Relaxed structures from a DFT study of MeSH adsorbed on Ir(111), with a quarter layer of O in fcc hollows (2×2)

They can include metastable forms and reference structures, such as a clean host or a free molecule. Learned potentials proposed many of the starting structures, and made any amorphous part.

A slab (CH4Ir64O4S), relaxed in r2SCAN+rVV10 with the first 32 atoms held:
74
Lattice="10.8437 0 0 -5.4218 9.3909 0 0 0 29" pbc="T T F"
Ir 0 1.565 5
Ir 2.711 1.565 5
Ir 5.422 1.565 5
Ir 8.133 1.565 5
Ir -1.355 3.913 5
Ir 1.355 3.913 5
Ir 4.066 3.913 5
Ir 6.777 3.913 5
Ir -2.711 6.261 5
Ir 0 6.261 5
Ir 2.711 6.261 5
Ir 5.422 6.261 5
Ir -4.066 8.608 5
Ir -1.355 8.608 5
Ir 1.355 8.608 5
Ir 4.066 8.608 5
Ir 1.355 0.783 7.213
Ir 4.066 0.783 7.213
Ir 6.777 0.783 7.213
Ir 9.488 0.783 7.213
Ir 0 3.13 7.213
Ir 2.711 3.13 7.213
Ir 5.422 3.13 7.213
Ir 8.133 3.13 7.213
Ir -1.355 5.478 7.213
Ir 1.355 5.478 7.213
Ir 4.066 5.478 7.213
Ir 6.777 5.478 7.213
Ir -2.711 7.826 7.213
Ir 0 7.826 7.213
Ir 2.711 7.826 7.213
Ir 5.422 7.826 7.213
Ir 1.355 2.349 9.4
Ir 4.07 2.349 9.382
Ir 6.787 2.347 9.399
Ir -1.353 2.356 9.4
Ir -2.7 4.689 9.394
Ir -0.007 4.688 9.402
Ir 2.717 4.69 9.377
Ir 5.425 4.69 9.383
Ir -4.06 7.044 9.382
Ir -1.351 7.036 9.399
Ir 1.358 7.046 9.38
Ir 4.07 7.041 9.401
Ir -5.414 9.389 9.378
Ir -2.709 9.388 9.382
Ir 0.008 9.387 9.379
Ir 2.711 9.388 9.381
Ir 0.058 1.582 11.614
Ir 2.661 1.595 11.633
Ir 5.47 1.593 11.631
Ir 8.07 1.589 11.624
Ir 6.761 3.843 11.622
Ir 1.372 3.856 11.616
Ir 4.068 3.913 11.558
Ir -2.658 6.311 11.624
Ir -0.045 6.308 11.618
Ir 2.765 6.291 11.633
Ir 5.362 6.296 11.633
Ir 4.069 8.543 11.632
Ir -4.064 8.607 11.557
Ir -1.353 8.554 11.63
Ir 1.36 8.609 11.561
Ir -1.345 3.915 11.696
O 9.483 0.777 12.848
O 6.776 5.479 12.835
O 4.066 0.783 12.851
O 1.355 5.482 12.854
S -1.495 3.981 14.011
H -1.027 5.218 14.289
H 0.814 3.396 14.453
H -0.321 2.028 14.653
C -0.153 3.086 14.843
H -0.241 3.298 15.908

A slab (CH4Ir64O4S), relaxed in r2SCAN+rVV10 with the first 32 atoms held:
74
Lattice="10.8437 0 0 -5.4218 9.3909 0 0 0 29" pbc="T T F"
Ir 0 1.565 5
Ir 2.711 1.565 5
Ir 5.422 1.565 5
Ir 8.133 1.565 5
Ir -1.355 3.913 5
Ir 1.355 3.913 5
Ir 4.066 3.913 5
Ir 6.777 3.913 5
Ir -2.711 6.261 5
Ir 0 6.261 5
Ir 2.711 6.261 5
Ir 5.422 6.261 5
Ir -4.066 8.608 5
Ir -1.355 8.608 5
Ir 1.355 8.608 5
Ir 4.066 8.608 5
Ir 1.355 0.783 7.213
Ir 4.066 0.783 7.213
Ir 6.777 0.783 7.213
Ir 9.488 0.783 7.213
Ir 0 3.13 7.213
Ir 2.711 3.13 7.213
Ir 5.422 3.13 7.213
Ir 8.133 3.13 7.213
Ir -1.355 5.478 7.213
Ir 1.355 5.478 7.213
Ir 4.066 5.478 7.213
Ir 6.777 5.478 7.213
Ir -2.711 7.826 7.213
Ir 0 7.826 7.213
Ir 2.711 7.826 7.213
Ir 5.422 7.826 7.213
Ir -1.353 2.349 9.381
Ir 1.36 2.346 9.401
Ir 4.073 2.348 9.383
Ir 6.782 2.34 9.399
Ir -2.703 4.691 9.379
Ir -0.001 4.692 9.38
Ir 2.719 4.693 9.377
Ir 5.423 4.692 9.382
Ir -4.063 7.043 9.382
Ir -1.347 7.043 9.399
Ir 4.065 7.043 9.399
Ir 1.359 7.053 9.402
Ir -5.416 9.385 9.378
Ir -2.708 9.385 9.382
Ir 0.011 9.385 9.394
Ir 2.705 9.385 9.399
Ir 0.057 1.595 11.632
Ir 2.651 1.599 11.634
Ir 5.474 1.614 11.622
Ir 8.082 1.608 11.623
Ir 1.357 3.85 11.633
Ir -1.353 3.909 11.561
Ir 4.067 3.911 11.557
Ir 6.778 3.857 11.63
Ir -2.663 6.285 11.63
Ir -0.064 6.276 11.619
Ir 2.769 6.275 11.616
Ir 5.371 6.289 11.632
Ir -1.372 8.537 11.624
Ir 4.081 8.55 11.614
Ir -4.065 8.607 11.557
Ir 1.36 8.599 11.696
O 4.065 0.783 12.835
O 9.49 0.789 12.849
O 1.351 5.475 12.853
O 6.777 5.478 12.851
S 1.237 8.71 14.011
H 0.358 7.723 14.296
H 2.83 6.94 14.458
H 3.513 8.583 14.643
C 2.656 7.943 14.841
H 2.432 7.929 15.908

A slab (CH4Ir64O4S), relaxed in r2SCAN+rVV10 with the first 32 atoms held:
74
Lattice="10.8437 0 0 -5.4218 9.3909 0 0 0 29" pbc="T T F"
Ir 0 1.565 5
Ir 2.711 1.565 5
Ir 5.422 1.565 5
Ir 8.133 1.565 5
Ir -1.355 3.913 5
Ir 1.355 3.913 5
Ir 4.066 3.913 5
Ir 6.777 3.913 5
Ir -2.711 6.261 5
Ir 0 6.261 5
Ir 2.711 6.261 5
Ir 5.422 6.261 5
Ir -4.066 8.608 5
Ir -1.355 8.608 5
Ir 1.355 8.608 5
Ir 4.066 8.608 5
Ir 1.355 0.783 7.213
Ir 4.066 0.783 7.213
Ir 6.777 0.783 7.213
Ir 9.488 0.783 7.213
Ir 0 3.13 7.213
Ir 2.711 3.13 7.213
Ir 5.422 3.13 7.213
Ir 8.133 3.13 7.213
Ir -1.355 5.478 7.213
Ir 1.355 5.478 7.213
Ir 4.066 5.478 7.213
Ir 6.777 5.478 7.213
Ir -2.711 7.826 7.213
Ir 0 7.826 7.213
Ir 2.711 7.826 7.213
Ir 5.422 7.826 7.213
Ir 1.359 2.345 9.401
Ir 4.072 2.348 9.382
Ir 6.782 2.341 9.399
Ir -1.353 2.35 9.38
Ir -2.703 4.691 9.379
Ir 0 4.692 9.381
Ir 2.719 4.694 9.378
Ir 5.423 4.692 9.382
Ir -4.063 7.044 9.382
Ir -1.346 7.043 9.399
Ir 4.066 7.044 9.399
Ir 1.358 7.051 9.399
Ir -5.416 9.385 9.377
Ir -2.708 9.386 9.383
Ir 0.011 9.385 9.394
Ir 2.704 9.383 9.402
Ir 0.055 1.595 11.633
Ir 2.651 1.6 11.634
Ir 5.475 1.615 11.624
Ir 8.088 1.613 11.618
Ir 1.358 3.848 11.632
Ir -1.351 3.914 11.561
Ir 4.068 3.912 11.557
Ir 6.78 3.859 11.63
Ir -2.662 6.288 11.63
Ir -0.063 6.284 11.624
Ir 2.769 6.277 11.614
Ir 5.372 6.29 11.632
Ir -1.372 8.539 11.622
Ir -4.064 8.609 11.558
Ir 4.083 8.551 11.616
Ir 1.366 8.61 11.696
O 4.065 0.784 12.835
O 1.351 5.472 12.848
O 9.488 0.787 12.854
O 6.777 5.479 12.851
S 1.216 8.676 14.011
H 7.106 0.523 14.289
H 3.524 8.088 14.451
H 2.387 6.722 14.654
C 2.557 7.78 14.842
H 2.471 7.994 15.907

A slab (CH4Ir64O4S), relaxed in rev-vdW-DF2 with the first 32 atoms held:
74
Lattice="10.9141 0 0 -5.4571 9.4519 0 0 0 29.1885" pbc="T T F"
Ir 0 1.575 5.033
Ir 2.729 1.575 5.033
Ir 5.457 1.575 5.033
Ir 8.186 1.575 5.033
Ir -1.364 3.938 5.033
Ir 1.364 3.938 5.033
Ir 4.092 3.938 5.033
Ir 6.821 3.938 5.033
Ir -2.729 6.302 5.033
Ir 0 6.302 5.033
Ir 2.729 6.302 5.033
Ir 5.457 6.302 5.033
Ir -4.092 8.664 5.033
Ir -1.364 8.664 5.033
Ir 1.364 8.664 5.033
Ir 4.092 8.664 5.033
Ir 1.364 0.788 7.26
Ir 4.092 0.788 7.26
Ir 6.821 0.788 7.26
Ir 9.55 0.788 7.26
Ir 0 3.15 7.26
Ir 2.729 3.15 7.26
Ir 5.457 3.15 7.26
Ir 8.186 3.15 7.26
Ir -1.364 5.514 7.26
Ir 1.364 5.514 7.26
Ir 4.092 5.514 7.26
Ir 6.821 5.514 7.26
Ir -2.729 7.877 7.26
Ir 0 7.877 7.26
Ir 2.729 7.877 7.26
Ir 5.457 7.877 7.26
Ir -1.362 2.365 9.441
Ir 4.098 2.363 9.443
Ir -2.722 4.723 9.441
Ir 0.001 4.724 9.443
Ir 2.735 4.725 9.439
Ir 5.459 4.724 9.443
Ir -4.09 7.09 9.443
Ir -5.453 9.447 9.439
Ir -2.726 9.447 9.444
Ir 1.367 2.361 9.468
Ir 6.825 2.357 9.466
Ir -1.356 7.088 9.466
Ir 1.366 7.098 9.462
Ir 4.092 7.09 9.467
Ir 0.01 9.446 9.456
Ir 2.721 9.445 9.464
Ir -1.36 3.94 11.635
Ir 4.094 3.938 11.631
Ir -4.091 8.665 11.632
Ir 0.049 1.603 11.705
Ir 2.674 1.607 11.707
Ir 5.503 1.624 11.697
Ir 8.146 1.622 11.689
Ir 1.367 3.878 11.704
Ir 6.823 3.889 11.703
Ir -2.684 6.328 11.703
Ir -0.058 6.323 11.698
Ir 2.782 6.315 11.685
Ir 5.411 6.328 11.706
Ir -1.382 8.601 11.694
Ir 4.11 8.612 11.69
Ir 1.376 8.667 11.764
O 4.091 0.789 12.931
O 9.55 0.791 12.948
O 1.36 5.505 12.941
O 6.822 5.514 12.943
S 1.221 8.768 14.102
H 7.246 0.529 14.356
H 3.5 8.023 14.549
H 2.262 6.735 14.783
C 2.508 7.789 14.952
H 2.44 8.033 16.02

A slab (CH4Ir64O4S), relaxed in vdW-DF2 with the first 32 atoms held:
74
Lattice="11.2731 0 0 -5.6365 9.7628 0 0 0 30.1484" pbc="T T F"
Ir 0 1.627 5.198
Ir 2.818 1.627 5.198
Ir 5.637 1.627 5.198
Ir 8.455 1.627 5.198
Ir -1.409 4.068 5.198
Ir 1.409 4.068 5.198
Ir 4.227 4.068 5.198
Ir 7.045 4.068 5.198
Ir -2.818 6.509 5.198
Ir 0 6.509 5.198
Ir 2.818 6.509 5.198
Ir 5.637 6.509 5.198
Ir -4.227 8.949 5.198
Ir -1.409 8.949 5.198
Ir 1.409 8.949 5.198
Ir 4.227 8.949 5.198
Ir 1.409 0.814 7.499
Ir 4.227 0.814 7.499
Ir 7.045 0.814 7.499
Ir 9.864 0.814 7.499
Ir 0 3.254 7.499
Ir 2.818 3.254 7.499
Ir 5.637 3.254 7.499
Ir 8.455 3.254 7.499
Ir -1.409 5.695 7.499
Ir 1.409 5.695 7.499
Ir 4.227 5.695 7.499
Ir 7.045 5.695 7.499
Ir -2.818 8.136 7.499
Ir 0 8.136 7.499
Ir 2.818 8.136 7.499
Ir 5.637 8.136 7.499
Ir -1.409 2.442 9.74
Ir 4.232 2.439 9.744
Ir -2.81 4.878 9.737
Ir 0.001 4.882 9.743
Ir 2.825 4.88 9.739
Ir 5.637 4.88 9.742
Ir -4.225 7.322 9.742
Ir -5.631 9.757 9.738
Ir -2.814 9.759 9.746
Ir 1.409 2.44 9.77
Ir 7.046 2.436 9.764
Ir -1.403 7.325 9.766
Ir 1.41 7.334 9.772
Ir 4.223 7.326 9.764
Ir 0.014 9.755 9.764
Ir 2.811 9.757 9.769
Ir -1.403 4.067 12.004
Ir 4.228 4.065 12.001
Ir -4.225 8.948 12.002
Ir 0.087 1.676 12.113
Ir 2.71 1.685 12.111
Ir 5.729 1.708 12.1
Ir 8.372 1.709 12.084
Ir 1.407 3.952 12.109
Ir 7.049 3.984 12.107
Ir 2.923 6.547 12.087
Ir -2.743 6.551 12.109
Ir -0.113 6.555 12.101
Ir 5.552 6.558 12.112
Ir -1.431 8.833 12.101
Ir 4.249 8.844 12.097
Ir 1.421 8.948 12.158
O 4.224 0.818 13.227
O 1.404 5.684 13.237
O 9.855 0.814 13.264
O 7.042 5.697 13.28
S 1.33 9.161 14.599
H 7.989 0.262 14.816
H 3.106 7.543 15.119
H 1.469 6.876 15.352
C 2.109 7.739 15.507
H 2.139 8.017 16.559

A slab (CH4Ir64O4S), relaxed in RPBE with the first 32 atoms held:
74
Lattice="10.9911 0 0 -5.4956 9.5186 0 0 0 29.3944" pbc="T T F"
Ir 0 1.586 5.068
Ir 2.748 1.586 5.068
Ir 5.496 1.586 5.068
Ir 8.244 1.586 5.068
Ir -1.373 3.966 5.068
Ir 1.373 3.966 5.068
Ir 4.121 3.966 5.068
Ir 6.869 3.966 5.068
Ir -2.748 6.346 5.068
Ir 0 6.346 5.068
Ir 2.748 6.346 5.068
Ir 5.496 6.346 5.068
Ir -4.121 8.725 5.068
Ir -1.373 8.725 5.068
Ir 1.373 8.725 5.068
Ir 4.121 8.725 5.068
Ir 1.373 0.794 7.311
Ir 4.121 0.794 7.311
Ir 6.869 0.794 7.311
Ir 9.617 0.794 7.311
Ir 0 3.173 7.311
Ir 2.748 3.173 7.311
Ir 5.496 3.173 7.311
Ir 8.244 3.173 7.311
Ir -1.373 5.553 7.311
Ir 1.373 5.553 7.311
Ir 4.121 5.553 7.311
Ir 6.869 5.553 7.311
Ir -2.748 7.932 7.311
Ir 0 7.932 7.311
Ir 2.748 7.932 7.311
Ir 5.496 7.932 7.311
Ir -1.372 2.382 9.504
Ir 1.378 2.377 9.53
Ir 4.128 2.38 9.506
Ir 6.874 2.372 9.532
Ir -2.741 4.756 9.502
Ir 0 4.758 9.505
Ir 2.754 4.759 9.502
Ir 5.497 4.757 9.505
Ir -4.119 7.14 9.505
Ir -1.365 7.139 9.531
Ir 1.376 7.15 9.527
Ir 4.12 7.14 9.533
Ir -5.492 9.513 9.502
Ir -2.745 9.514 9.506
Ir 0.012 9.512 9.521
Ir 2.738 9.51 9.53
Ir -1.371 3.967 11.709
Ir 4.124 3.966 11.705
Ir -4.12 8.725 11.706
Ir 0.053 1.617 11.784
Ir 2.689 1.621 11.786
Ir 5.542 1.635 11.777
Ir 8.202 1.632 11.772
Ir 1.376 3.904 11.784
Ir 6.871 3.917 11.784
Ir -2.704 6.371 11.784
Ir -0.059 6.365 11.776
Ir 2.802 6.36 11.769
Ir 5.45 6.372 11.786
Ir -1.393 8.662 11.774
Ir 4.138 8.672 11.771
Ir 1.385 8.726 11.879
O 4.111 0.8 13.02
O 9.627 0.803 13.035
O 1.369 5.538 13.031
O 6.87 5.553 13.038
S 1.18 8.801 14.239
H 7.113 0.537 14.523
H 3.49 8.234 14.837
H 2.337 6.868 15.05
C 2.497 7.941 15.188
H 2.35 8.213 16.242
